Relaxed surfaces of Ba5In5O12 (P-1)

Miller indices refer to the conventional cell with roughly a = 6.0 Å, b = 7.4 Å, c = 9.8 Å, alpha = 72.0°, beta = 72.9°, gamma = 88.6°. A slab's termination, or an adsorbate's site, needn't be the most stable one. Unless it was free, the lattice is the bulk crystal's, which may come from another functional.

A (10-1) slab (25 Ba, 25 In and 60 O atoms), relaxed in r2SCAN with the first 29 atoms held:
110
Lattice="7.2375 0 0 3.1315 12.3178 0 0 0 38.3698" pbc="T T F"
O 5.201 2.708 16.661
In 6.416 9.19 16.72
O 7.894 7.698 16.784
Ba 2.729 9.323 16.774
O 7.373 4.76 17.242
In 0.972 0.273 17.567
Ba 4.591 0.273 17.567
O 4.94 8.105 17.892
O 4.419 5.167 18.35
Ba 2.347 3.542 18.36
In 5.897 3.674 18.414
O 7.112 10.156 18.473
O 10.069 11.404 18.849
Ba 7.447 6.88 19.238
O 2.098 0.884 19.258
In 3.894 6.902 19.363
O 4.672 2.372 19.663
O 2.619 8.531 19.663
In 8.581 10.159 19.964
O 7.246 3.86 20.069
Ba 5.028 10.182 20.088
O 2.407 5.658 20.477
In 3.446 1.07 20.913
O 5.363 6.905 20.854
Ba 6.997 1.202 20.966
O 8.056 11.895 20.977
O 7.535 8.957 21.434
Ba 4.753 4.471 21.759
In 8.371 4.471 21.759
In 3.605 4.099 9.17
O 3.207 8.768 9.319
Ba 7.336 3.843 9.384
O 7.201 9.204 10.042
O 6.839 1.36 10.135
Ba 5.249 7.475 10.062
In 8.85 7.872 10.126
O 7.857 6.114 10.308
O 5.112 4.582 10.614
O 2.465 3.106 10.651
Ba 2.999 10.973 10.67
In 6.544 10.69 11.242
O 2.616 0.227 11.366
In 1.082 1.672 11.539
Ba 4.782 1.841 11.717
O 2.347 7.856 12.115
O 4.892 9.807 12.182
O 7.501 3.485 12.344
O 8.247 10.866 12.429
In 6.057 4.989 12.54
Ba 2.401 5.155 12.562
O 5.289 6.907 12.61
O 7.316 0.598 13.143
In 3.949 8.292 13.391
Ba 7.505 8.344 13.572
O 4.653 3.89 13.68
O 4.293 0.968 14.198
O 7.282 5.667 14.202
In 8.89 11.812 14.215
Ba 5.288 11.692 14.254
O 2.767 7.224 14.872
Ba 7.28 2.772 14.975
O 5.044 9.068 15.082
In 3.724 2.684 15.188
O 7.661 10.468 15.457
O 2.528 4.301 15.647
Ba 4.944 5.962 15.849
In 8.526 5.951 15.837
O 10.185 11.96 15.91
O 2.225 1.441 16.285
O 5.037 12.291 22.05
Ba 2.6 7.721 22.529
In 6.209 7.739 22.582
O 4.075 1.995 22.724
O 4.857 9.361 22.697
O 7.172 3.161 23.041
O 2.424 4.987 23.378
Ba 7.463 10.97 23.426
In 3.954 11.085 23.439
O 6.685 0.312 23.885
O 4.87 6.58 23.877
In 5.577 2.018 24.176
O 7.515 7.948 24.322
Ba 2.023 1.999 24.372
O 2.538 9.781 24.399
Ba 7.32 5.331 25.026
In 3.724 5.242 25.093
O 5.167 11.403 25.107
O 5.213 3.772 25.152
Ba 5.086 8.657 25.675
In 8.648 8.745 25.937
O 4.531 0.98 25.972
O 2.202 4.157 26.099
Ba 9.937 11.811 26.497
O 7.542 10.379 26.697
In 6.146 12.034 26.844
O 4.58 6.103 26.881
O 1.484 1.338 27.033
O 3.063 9.15 27.186
O 7.853 7.284 27.32
Ba 4.733 3.063 27.646
In 1.435 3.252 27.854
O 6.907 4.336 28.124
In 6.225 6.296 28.149
O 5.272 10.972 28.482
Ba 2.737 6.431 28.778
O 2.892 3.908 29.079
In 4.013 9.468 29.06
O 5.414 7.852 29.228
Ba 7.48 9.49 29.203
O 2.448 8.819 30.101

A (100) slab (10 Ba, 10 In and 24 O atoms), relaxed in r2SCAN with the first 17 atoms held:
44
Lattice="7.2375 0 0 2.9698 9.1391 0 0 0 26.9808" pbc="T T F"
O 3.465 8.762 11.625
O 7.48 2.709 11.74
O 7.227 5.795 11.855
In 6.255 0.979 12.252
Ba 2.567 1.072 12.361
O 2.816 3.845 12.782
O 7.749 8.615 12.796
Ba 3.017 6.909 13.43
In 6.702 6.873 13.551
O 5.215 5.256 13.971
O 6.951 1.033 14.253
In 3.942 3.612 14.565
Ba 7.561 3.612 14.565
O 5.427 8.182 14.565
O 8.171 6.191 14.877
O 2.669 1.969 15.159
In 1.182 0.352 15.579
In 5.899 4.879 7.637
O 5.297 2.981 8.485
Ba 7.871 2.039 8.789
O 5.043 6.43 9.097
O 9.259 9.041 9.08
In 4.563 1.273 9.25
O 7.71 4.532 9.283
O 2.717 0.454 9.486
Ba 7.44 7.168 9.697
In 3.608 7.707 9.836
O 2.774 6.048 10.894
Ba 5.089 4.431 11.013
In 8.655 4.445 11.191
O 4.716 1.892 11.258
Ba 4.839 0.233 15.467
O 5.343 2.891 15.976
O 3.217 4.814 16.338
Ba 5.44 6.232 16.575
O 3.242 7.807 16.639
In 8.942 6.179 16.778
O 0.736 1.365 17.444
O 7.672 4.52 17.497
O 7.689 7.632 17.604
Ba 2.929 2.759 17.739
In 6.519 2.873 17.71
O 5.192 1.88 18.863
Ba 9.416 8.847 18.851

A (011) slab (20 Ba, 20 In and 48 O atoms), relaxed in r2SCAN with the first 34 atoms held:
88
Lattice="10.0864 0 0 3.1362 11.4472 0 0 0 28.7484" pbc="T T F"
O 0.943 1.534 12.182
O 2.511 7.257 12.182
Ba 6.313 0.98 12.434
Ba 7.882 6.704 12.434
O 7.112 3.866 12.455
O 8.68 9.589 12.455
O 2.552 4.11 12.711
O 4.12 9.834 12.711
In 2.797 2.031 13.038
In 4.365 7.755 13.038
Ba 9.54 3.127 13.643
Ba 11.108 8.85 13.643
O 3.906 0.341 13.748
O 8.695 0.339 13.676
O 5.474 6.065 13.748
O 10.263 6.063 13.676
In 6.162 4.159 14.374
In 7.73 9.882 14.374
O 6.849 2.252 15
O 8.417 7.976 15
O 2.06 2.254 15.072
Ba 2.783 5.19 15.105
O 3.628 7.978 15.072
Ba 4.351 10.914 15.105
In 7.958 0.562 15.711
In 9.526 6.286 15.711
O 9.771 4.207 16.038
O 11.339 9.93 16.038
Ba 4.441 1.613 16.314
O 5.211 4.451 16.294
Ba 6.01 7.337 16.314
O 6.779 10.175 16.294
O 9.812 1.06 16.566
O 11.38 6.783 16.566
In 4.852 10.692 7.829
O 5.3 8.751 8.529
Ba 8.345 0.58 8.684
O 3.755 3.034 8.663
Ba 9.931 6.191 8.714
O 10.81 8.632 8.827
O 9.193 2.932 8.871
In 4.836 1.555 9.371
In 6.457 7.378 9.435
O 6.731 5.362 9.507
O 8.267 10.992 9.464
Ba 1.438 2.748 9.768
Ba 2.946 8.314 9.834
O 3.762 11.183 9.767
O 2.008 5.578 9.89
O 6.73 2.059 10.078
O 8.354 7.804 10.079
In 9.542 9.512 10.197
In 7.905 3.79 10.273
Ba 4.432 4.615 10.683
O 9.533 4.841 11.146
Ba 6.214 10.44 11.144
O 11.17 10.618 11.056
O 3.937 1.799 11.311
O 5.559 7.729 11.313
In 12.982 11.313 11.847
In 11.373 5.589 11.883
In 0.91 2.727 16.902
In 2.518 8.452 16.866
O 6.818 0.795 17.438
O 8.332 6.312 17.436
Ba 7.677 3.601 17.605
O 4.358 9.2 17.602
O 2.721 3.422 17.693
Ba 9.459 9.425 18.066
In 5.986 10.251 18.475
In 4.349 4.528 18.552
O 4.025 0.535 18.67
O 5.537 6.236 18.67
Ba 10.945 5.726 18.915
O 11.883 8.462 18.859
O 10.13 2.858 18.981
Ba 12.453 11.293 18.98
O 7.161 8.679 19.241
O 5.624 3.048 19.285
In 7.435 6.663 19.313
In 5.919 1.038 19.377
O 3.081 5.409 19.922
O 4.698 11.109 19.877
Ba 3.96 7.85 20.034
Ba 2.41 2.013 20.065
O 10.136 11.006 20.086
O 8.591 5.289 20.219
In 9.04 3.349 20.92

A (2-11) slab (20 Ba, 20 In and 48 O atoms), relaxed in r2SCAN with the first 34 atoms held:
88
Lattice="10.2626 0 0 -2.1246 13.5351 0 0 0 26.9727" pbc="T T F"
In -0.099 8.182 11.389
Ba 5.087 13.197 11.646
O 1.11 6.406 11.681
O -0.162 13.147 11.84
In 1.846 4.394 12.058
O 2.836 2.457 12.22
O 7.967 2.457 12.22
Ba 6.905 9.225 12.22
In 3.826 0.52 12.383
O 3.709 5.303 12.601
Ba 8.723 5.252 12.795
O 2.437 12.043 12.759
In 3.646 10.267 13.051
Ba 0.32 1.415 13.249
O 4.391 8.171 13.282
O 5.497 11.205 13.324
O -0.162 8.504 13.44
In 5.343 6.251 13.566
O 0.585 3.997 13.691
O 5.189 1.296 13.808
O 6.295 4.331 13.85
Ba 0.103 11.087 13.883
In 7.04 2.234 14.08
Ba 1.963 7.249 14.336
O 8.249 0.458 14.372
O 6.977 7.199 14.531
In 6.86 11.981 14.748
Ba 3.781 3.276 14.911
O 2.719 10.044 14.911
O 7.85 10.044 14.911
In 8.84 8.107 15.074
O -1.539 12.889 15.292
O -0.687 6.095 15.45
Ba 3.474 12.839 15.486
In 4.027 4.501 8.093
O 8.59 6.91 8.06
O 4.566 2.422 8.489
Ba 8.63 9.227 8.52
In 4.89 0.396 8.771
O 0.876 13.093 8.816
O 3.997 12.204 9.017
Ba 0.336 5.68 9.124
O 6.176 8.825 9.276
In 7.192 6.299 9.362
O 5.29 5.689 9.526
In 5.164 10.565 9.463
O 0.843 8.467 9.59
Ba 2.06 1.879 9.651
O 2.728 4.527 9.849
O 7.872 4.31 9.889
Ba 1.605 11.079 10.127
In 8.867 2.617 10.38
O 9.782 0.726 10.477
Ba 3.481 7.236 10.527
O 6.743 11.452 10.534
In -1.683 12.323 10.702
O 5.108 0.859 10.807
O 0.309 3.609 10.825
O 3.84 9.919 11.006
Ba 5.307 3.51 11.063
O 8.269 7.219 11.074
O -0.903 10.361 11.139
In 0.423 4.173 15.713
Ba 5.182 8.928 15.799
O 1.373 2.179 15.904
O 4.869 6.351 15.925
O 6.969 2.604 16.128
O 2.152 5.225 16.085
Ba 7.123 5.117 16.377
In 2.114 0.24 16.554
O 0.917 11.699 16.552
O 4.003 1.082 16.655
O -0.293 8.877 16.744
In 1.642 9.775 16.72
O 5.939 11.696 16.671
Ba 9.125 1.242 17.033
O 2.697 8.1 17.181
In 3.595 5.894 17.442
Ba -1.641 11.141 17.468
In 5.569 2.05 17.62
O -0.4 3.937 17.596
O 4.631 3.853 17.733
Ba 0.409 6.561 18.008
O 0.91 0.071 18.201
O 6.723 0.483 18.187
Ba 2.037 3.042 18.49
In 5.046 12.019 18.676
O 2.391 5.483 19.007

A (011) slab (10 Ba, 10 In and 24 O atoms), relaxed in r2SCAN with the first 18 atoms held:
44
Lattice="5.9345 0 0 -2.6652 9.7279 0 0 0 27.9932" pbc="T T F"
In 3.29 7.527 11.718
O -0.704 8.312 12.045
O 0.265 3.85 12.301
Ba 3.205 3.857 12.322
O 2.32 9.183 12.574
In 3.056 0.169 12.864
O 1.727 1.594 13.619
Ba 0.394 6.458 13.619
O 3.362 6.458 13.619
In 0.397 3.019 14.374
O 4.403 3.733 14.664
Ba -2.416 9.059 14.916
O 0.524 9.067 14.937
O 1.493 4.604 15.193
In 3.433 5.39 15.52
Ba 3.26 1.876 16.125
O 0.238 1.798 16.158
O -1.164 6.906 16.23
In -2.565 9.543 7.733
O 4.235 0.708 8.309
Ba 3.389 5.809 8.606
O -0.098 6.11 8.893
In 3.314 2.227 9.237
O 1.489 3.107 9.29
O 3.4 8.346 9.66
Ba 0.488 8.365 9.699
O 4.421 3.811 9.93
In 0.431 4.647 10.239
O 2.057 5.996 10.951
Ba 0.263 1.334 11.084
O 3.171 1.301 11.114
In 0.387 8.188 16.913
O 3.51 4.509 17.444
O 1.927 9.523 17.585
Ba 0.424 4.522 17.678
In 0.295 1.1 18.105
O -1.042 9.225 18.13
O 1.009 6.831 18.318
Ba 3.516 6.985 18.748
O 1.999 2.24 18.789
O 4.912 2.105 19.354
In 3.442 3.595 19.386
Ba 3.334 0.179 19.792
O 3.804 5.214 20.414

A (1-10) slab (15 Ba, 15 In and 36 O atoms), relaxed in r2SCAN with the first 24 atoms held:
66
Lattice="9.4837 0 0 4.0576 8.7108 0 0 0 29.1732" pbc="T T F"
O 4.764 0.825 12.225
Ba 11.488 5.29 12.424
O 1.918 0.081 12.817
In 6.66 0.081 12.817
O 8.689 4.437 12.817
Ba 5.891 3.584 13.209
O 12.614 8.048 13.409
In 4.996 7.016 13.618
O 2.378 3.019 13.688
O 9.766 7.077 13.727
Ba 9.53 1.879 14.135
In 8.548 5.441 14.644
O 3.882 5.455 14.645
O 6.741 6.497 14.701
Ba 3.837 0.163 15.079
O 4.99 2.539 15.457
In 3.184 3.595 15.514
O 7.849 3.582 15.513
Ba 11.685 7.158 16.024
O 1.965 1.959 16.432
In 6.736 2.021 16.54
O 9.354 6.017 16.47
O 8.601 0.988 16.749
Ba 5.841 5.452 16.949
Ba 7.598 4.554 7.928
In 7.09 8.275 8.208
O 5.301 3.804 8.44
O 9.165 7.865 8.351
Ba 2.316 3.374 8.887
O 8.109 2.526 9.214
O 2.978 5.912 9.204
O 6.465 6.549 9.238
In 10.57 6.715 9.273
Ba 5.826 1.567 9.736
O 9.584 4.982 9.854
In 4.856 5.199 9.885
Ba 4.035 8.563 10.752
O 1.179 2.23 10.905
O 3.892 3.399 10.916
O 10.949 7.861 10.92
In 8.839 3.282 11.002
Ba 7.872 6.964 11.648
O 5.211 6.009 11.774
In 2.917 1.843 12.078
O 7.595 1.853 12.082
O 5.683 0.267 17.166
O 2.935 4.681 17.286
O 6.982 8.043 17.542
In 1.031 0.357 17.586
Ba 9.788 3.776 17.76
O 4.151 7.219 17.993
O 6.299 3.263 18.081
In 8.765 7.193 18.106
Ba 3.983 2.108 18.743
O 10.493 6.79 19.067
In 2.855 5.821 19.231
O 7.333 5.701 19.363
O 1.469 1 19.582
Ba 7.579 0.347 19.841
O 2.368 3.882 19.86
In 6.918 3.764 20.012
O 8.779 2.865 20.053
Ba 5.839 7.389 20.58
O 5.808 2.21 20.657
O 3.53 6.968 20.78
In 10.619 2.636 20.873

A (1-10) slab (25 Ba, 25 In and 60 O atoms), relaxed in r2SCAN with the first 24 atoms held:
110
Lattice="9.4837 0 0 4.0576 8.7108 0 0 0 38.2219" pbc="T T F"
O 8.601 0.988 16.749
Ba 5.841 5.452 16.949
In 1.014 0.244 17.341
O 5.755 0.244 17.341
O 3.042 4.6 17.341
Ba 9.728 3.747 17.734
O 6.967 8.211 17.934
In 8.833 7.178 18.142
O 6.214 3.182 18.213
O 4.119 7.24 18.251
Ba 3.883 2.041 18.659
In 2.901 5.604 19.169
O 7.719 5.617 19.169
O 10.578 6.66 19.226
Ba 7.674 0.326 19.603
O 8.827 2.702 19.981
O 2.203 3.744 20.038
In 7.021 3.758 20.038
Ba 6.038 7.321 20.548
O 5.802 2.122 20.956
O 3.707 6.18 20.994
In 1.089 2.184 21.065
O 2.955 1.151 21.273
Ba 9.678 5.615 21.473
Ba 7.533 4.433 7.907
In 7.069 8.19 8.231
O 9.158 7.936 8.424
O 5.184 3.787 8.511
Ba 2.399 3.392 8.873
O 8.007 2.451 9.262
O 2.99 6.017 9.305
O 6.545 6.442 9.318
In 10.512 6.679 9.29
O 9.667 4.81 9.515
Ba 5.756 1.569 9.857
In 4.853 5.239 9.949
O 1.209 2.186 10.847
Ba 13.459 8.582 10.783
In 8.888 3.277 10.948
O 10.803 7.798 10.995
O 3.905 3.464 11.053
Ba 7.781 7.03 11.731
O 4.995 6.162 11.829
O 7.626 1.852 12.138
In 2.858 1.917 12.164
Ba 11.71 5.45 12.429
O 4.709 0.926 12.484
O 8.738 4.636 12.541
In 6.621 0.065 12.843
O 1.914 0.103 12.864
Ba 5.887 3.694 13.25
O 12.571 8.088 13.536
O 2.213 3.161 13.725
In 4.966 7.098 13.777
O 9.793 7.104 13.865
Ba 9.501 1.816 14.238
O 6.814 6.311 14.395
In 8.661 5.369 14.575
O 3.908 5.425 14.661
Ba 3.881 0.091 15.163
O 4.989 2.53 15.439
O 7.848 3.554 15.41
In 3.165 3.576 15.532
Ba 11.679 7.153 16.074
O 1.979 1.987 16.493
In 6.733 2.022 16.549
O 9.275 5.999 16.464
O 9.558 0.395 21.693
O 6.92 4.882 21.779
In 4.845 0.447 21.892
Ba 4.08 3.941 22.303
O 10.814 8.423 22.285
In 12.633 7.355 22.61
O 10.118 3.358 22.746
O 7.995 7.466 22.713
Ba 7.8 2.191 23.295
O 11.525 5.843 23.646
O 4.923 6.863 23.598
In 6.695 5.769 23.665
Ba 2.024 0.518 24.268
O 6.037 3.831 24.308
O 3.217 2.877 24.458
In 10.901 3.954 24.617
Ba 9.862 7.532 25.31
O 9.624 2.328 25.458
O 7.404 6.352 25.491
In 4.99 2.409 25.607
O 6.864 1.357 25.751
Ba 3.96 5.976 25.97
O 3.908 0.678 26.359
O 10.724 5.05 26.392
O 5.149 8.399 26.564
In 8.727 0.773 26.719
Ba 8.09 4.197 26.85
O 4.581 3.785 27.046
In 6.91 7.523 27.202
O 11.819 7.645 27.203
Ba 2.223 2.574 27.846
O 8.745 7.095 27.961
In 10.558 6.183 28.429
O 5.586 6.182 28.478
O 9.268 1.385 28.668
Ba 5.734 0.731 28.931
O 7.024 3.191 28.999
In 5.217 4.19 28.995
O 10.004 4.263 28.954
O 4.051 2.683 29.66
Ba 3.992 7.805 29.736
In 8.808 2.973 30.03
O 11.145 7.397 29.957

A (111) slab (15 Ba, 15 In and 36 O atoms), relaxed in r2SCAN with the first 25 atoms held:
66
Lattice="9.2336 0 0 4.1756 8.7265 0 0 0 29.3075" pbc="T T F"
Ba 7.66 3.036 12.13
O 7.878 8.239 12.539
In 12.495 8.239 12.539
Ba 3.92 4.716 12.947
O 9.337 1.201 13.426
O 2.835 2.366 13.381
In 4.617 1.256 13.479
O 6.262 5.806 13.474
Ba 9.6 6.386 13.978
O 5.787 2.785 14.491
O 12.312 7.339 14.45
In 10.417 2.793 14.566
O 8.563 3.714 14.858
Ba 6.034 8.077 14.858
In 6.709 4.634 15.149
O 11.34 4.642 15.225
O 4.815 0.088 15.265
Ba 7.527 1.042 15.738
O 1.631 1.621 16.241
In 3.276 6.172 16.236
O 5.058 5.062 16.334
O 7.79 6.226 16.29
Ba 3.973 2.711 16.769
O 4.191 7.914 17.177
In 8.808 7.914 17.177
In 2.701 0.039 7.839
O 0.586 0.36 8.244
Ba 7.849 5.147 8.598
O 6.758 2.716 8.749
O 10.302 6.196 8.892
In 8.479 1.661 8.986
O 3.841 1.422 9.069
Ba 3.988 6.771 9.324
O 6.806 7.459 9.773
In 4.944 3.028 9.868
O 9.418 3.195 10.029
Ba 9.598 8.329 10.188
O 5.852 4.902 10.508
In 10.564 4.939 10.47
O 3.128 3.932 10.561
O 8.215 0.371 10.675
Ba 2.066 1.412 10.994
O 5.413 1.881 11.644
O 8.841 5.461 11.643
In 6.99 6.464 11.604
O 11.646 6.55 11.71
Ba 9.405 4.352 17.536
O 5.517 0.86 17.987
O 11.483 5.723 17.992
In 0.886 0.973 18.078
O 8.271 1.987 18.055
Ba 5.804 6.161 18.863
O 2 2.662 19.027
O 4.699 3.32 19.206
O 8.556 7.24 19.17
In 6.604 2.544 19.265
Ba 11.772 7.863 19.633
O 7.691 4.324 19.676
In 2.893 4.465 19.733
O 1.282 0.087 19.881
Ba 3.848 0.917 20.215
O 3.938 6.011 20.466
In 8.698 5.804 20.763
O 6.965 1.343 20.868
O 10.372 4.652 20.947
Ba 9.352 2.282 21.08

A (121) slab (20 Ba, 20 In and 48 O atoms), relaxed in r2SCAN with the first 32 atoms held:
88
Lattice="9.6741 0 0 3.8039 12.4144 0 0 0 28.089" pbc="T T F"
O 7.949 3.676 11.816
Ba 9.849 9.668 11.902
In 3.031 3.485 12.018
O 7.941 0.034 12.231
O 4.993 7.702 12.177
Ba 9.877 5.64 12.413
In 6.929 12.005 12.415
O 5.096 3.699 12.642
Ba 9.89 1.651 13.071
In 6.955 7.858 13.071
O 8.814 12.017 13.5
In 6.981 3.711 13.727
Ba 4.033 10.076 13.729
O 2.166 3.268 13.912
O 8.918 8.014 13.965
In 10.88 12.231 14.124
Ba 4.062 6.049 14.24
O 5.962 12.04 14.326
O 6.749 1.812 14.598
O 8.948 3.995 14.627
O 10.85 10.202 14.627
O 11.147 6.178 14.656
O 6.064 8.365 14.928
Ba 4.16 1.942 15.014
In 10.82 8.174 15.13
O 6.056 4.723 15.343
O 12.782 12.39 15.289
In 10.915 4.279 15.527
Ba 7.992 10.328 15.525
O 3.212 8.388 15.754
In 1.267 0.132 16.183
Ba 8.006 6.339 16.183
In 5.256 2.35 8.155
Ba 12.039 9.24 8.178
O 4.39 0.48 8.271
O 10.19 2.863 8.391
O 8.355 9.148 8.416
Ba 1.937 4.903 8.906
O 4.01 10.944 8.922
In 8.836 11.095 8.991
O 4.093 7.525 9.119
Ba 1.893 1.016 9.323
O 6.902 2.694 9.303
O 4.035 3.567 9.25
O 8.441 5.447 9.29
In 8.848 7.414 9.411
O 10.766 11.016 9.637
In 8.829 3.415 9.802
Ba 5.837 9.379 9.897
O 10.834 7.482 9.959
Ba 5.882 5.204 10.391
In 12.678 11.352 10.682
O 7.814 10.955 10.818
O 1.066 3.429 11.047
In 3.169 7.498 10.956
O 7.828 7.65 11.237
Ba 5.914 1.428 11.356
O 3.3 1.476 11.596
O 12.408 9.43 11.569
O 4.954 11.706 11.568
O 2.879 5.593 11.687
O 3.151 4.289 16.593
Ba 7.975 2.422 16.807
O 9.672 8.172 16.772
In 5.099 8.505 16.827
O 3.165 0.454 16.961
O 4.867 10.559 17.047
In 5.18 4.519 17.251
O 9.971 4.625 17.366
Ba 11.851 10.72 17.403
O 5.261 2.431 17.48
O 4.757 6.614 17.767
O 0.484 1.149 17.916
Ba 2.062 6.71 18.058
O 6.929 8.662 18.132
O 8.932 10.905 18.068
O 7.009 4.817 18.321
In 5.328 0.595 18.588
Ba 2.551 2.53 18.58
O 7.382 0.581 18.652
In 9.221 8.85 18.68
Ba 6.418 11.202 19.045
O 11.258 8.902 19.076
In 8.971 4.694 19.274
O 8.901 6.836 19.422
In 9.059 1.086 19.821
Ba 6.415 6.838 19.751
O 3.811 0.822 19.89

A (201) slab (20 Ba, 20 In and 48 O atoms), relaxed in r2SCAN with the first 37 atoms held:
88
Lattice="7.2375 0 0 -1.4595 17.4142 0 0 0 27.4391" pbc="T T F"
Ba 5.155 1.563 12.42
In 3.99 5.106 12.377
O 0.785 10.267 12.447
O 3.319 13.826 12.426
In 4.795 15.423 12.4
O 2.944 3.213 12.526
Ba 0.437 5.032 12.48
O 5.478 6.772 12.505
In -0.487 8.519 12.476
Ba 3.131 8.519 12.476
Ba 5.826 12.006 12.472
Ba 1.108 15.476 12.532
O -1.217 17.227 12.476
In 1.468 1.615 12.552
In 2.273 11.932 12.575
O -0.01 2.694 13.586
O 3.742 10.858 13.608
O 2.816 0.548 13.831
O 0.998 12.842 13.959
O 0.638 7.721 14.087
O 3.465 5.575 14.331
O 5.491 14.826 14.309
In -0.278 13.751 15.343
O 5.215 1.497 15.413
Ba 3.017 3.237 15.438
O 0.511 5.056 15.392
In 1.987 6.654 15.365
O 3.212 8.457 15.441
Ba 0.887 10.207 15.385
Ba 3.407 13.677 15.445
Ba -1.136 17.164 15.441
In 2.483 17.164 15.441
In 6.702 3.163 15.54
Ba 5.537 6.707 15.498
In 4.438 10.26 15.518
O 5.914 11.858 15.491
O 1.21 15.417 15.47
O 3.248 5.728 8.565
O 5.249 15.094 8.628
O 2.534 1.004 8.66
O 1.032 12.774 8.733
O 0.262 4.993 9.296
In -0.463 13.957 9.298
Ba 2.848 3.369 9.427
Ba -1.081 17.297 9.378
O 5.335 1.569 9.539
O 3.229 8.625 9.493
Ba 0.721 10.438 9.491
Ba 3.219 13.78 9.478
Ba 5.344 6.704 9.583
In 1.85 6.754 9.56
O 5.608 11.815 9.555
In 2.437 17.28 9.556
In 6.507 3.263 9.689
In 4.314 10.303 9.807
O 1.178 15.627 9.806
O 0.366 7.867 10.489
O 2.791 11.405 10.683
O 0.776 2.349 10.759
O 5.324 4.169 11.142
O -0.964 14.308 11.396
O 3.343 16.626 11.394
O 2.521 6.156 11.472
O 5.299 9.562 11.509
O 0.863 2.131 16.596
O 3.012 11.287 16.613
O 3.842 16.239 16.74
O 5.344 4.094 16.835
O 5.81 9.205 16.875
O -0.888 14.304 17.324
O 2.508 6.043 17.381
O 2.892 0.379 17.61
Ba 5.307 1.513 18.233
Ba 5.75 11.899 18.249
Ba 1.253 15.39 18.226
In 4.053 4.957 18.266
Ba 0.299 4.969 18.414
Ba 3.654 8.391 18.362
In 0.025 8.685 18.444
O 3.156 13.681 18.379
In 1.696 1.81 18.474
O 0.717 10.741 18.501
In 4.746 15.299 18.489
In 2.529 11.695 18.61
O 5.353 6.431 18.71
O 3.262 3.169 18.762
O 0.099 2.569 19.4
O 3.979 10.59 19.474

A (211) slab (20 Ba, 20 In and 48 O atoms), relaxed in r2SCAN with the first 35 atoms held:
88
Lattice="10.0864 0 0 -2.3937 13.4495 0 0 0 27.1677" pbc="T T F"
Ba 3.136 3.095 11.629
O 8.179 3.095 11.629
O 6.983 9.82 11.629
In 8.032 7.933 11.938
O -0.201 8.891 12.186
Ba 2.59 12.587 12.211
In -0.181 4.067 12.297
O 8.769 5.914 12.274
O 3.98 5.984 12.256
O 5.215 1.735 12.603
O 0.655 2.047 12.77
Ba 4.515 8.798 12.787
In 1.605 0.12 13.007
Ba 6.387 4.891 13.227
O 0.162 11.642 13.244
O 5.688 11.955 13.41
O 2.134 7.775 13.74
In 0.998 9.622 13.717
Ba 8.313 1.102 13.802
O 1.017 4.798 13.828
O 6.923 7.706 13.757
In 2.871 5.757 14.076
O 3.92 3.869 14.384
O 2.723 10.594 14.384
Ba 7.767 10.594 14.384
In 4.97 1.982 14.693
O 6.824 2.94 14.941
O 0.918 0.033 15.011
Ba -0.472 6.636 14.966
O 3.313 13.413 15.029
In 4.449 11.566 15.052
O -0.241 9.233 15.358
Ba 1.453 2.847 15.542
O 5.285 9.546 15.525
In 6.235 7.619 15.762
In 0.149 7.844 7.697
O 4.274 10.495 7.962
O 0.791 5.955 8.363
O 9.355 2.997 8.493
Ba 4.433 12.904 8.472
In 1.079 3.93 8.616
O 2.246 2.206 8.951
Ba 6.226 9.347 8.952
In 3.478 0.594 9.274
O 1.05 9.031 9.312
In 2.88 9.943 9.3
O 1.745 12.09 9.311
O 5.347 1.413 9.359
Ba 8.128 4.943 9.558
O 7.018 11.946 9.61
O 3.923 7.927 9.94
Ba -0.153 1.19 10.095
O 6.864 7.162 10.304
In 4.965 6.234 10.42
O 5.661 4.279 10.491
Ba -0.526 10.92 10.465
O 1.071 4.381 10.687
In 6.428 2.16 10.936
O 7.499 0.262 10.993
Ba 1.469 7.005 11.03
O 3.988 10.726 10.975
O 2.448 0.25 11.135
In 5.873 11.679 11.339
O 7.117 5.675 15.864
O 2.456 5.967 16.121
Ba 0.924 12.304 16.177
O 3.716 1.657 16.324
O 9.071 1.697 16.309
In 8.025 3.52 16.517
Ba 2.802 8.507 16.592
O 5.605 12.319 16.705
O -0.392 4.682 16.771
In 7.587 13.326 16.907
Ba 4.642 4.624 17.108
O -1.755 11.297 17.149
O 7.769 8.428 17.225
O 5.064 7.282 17.44
In -0.469 9.396 17.424
O 1.325 10.287 17.662
Ba 6.216 0.982 17.835
In 1.25 5.437 17.784
O 0.28 7.227 18.018
Ba 6.139 10.181 17.98
O 6.802 3.577 18.146
O 2.322 3.746 18.195
In 2.518 1.548 18.358
Ba 7.873 6.159 18.386
O 4.209 0.806 19.086
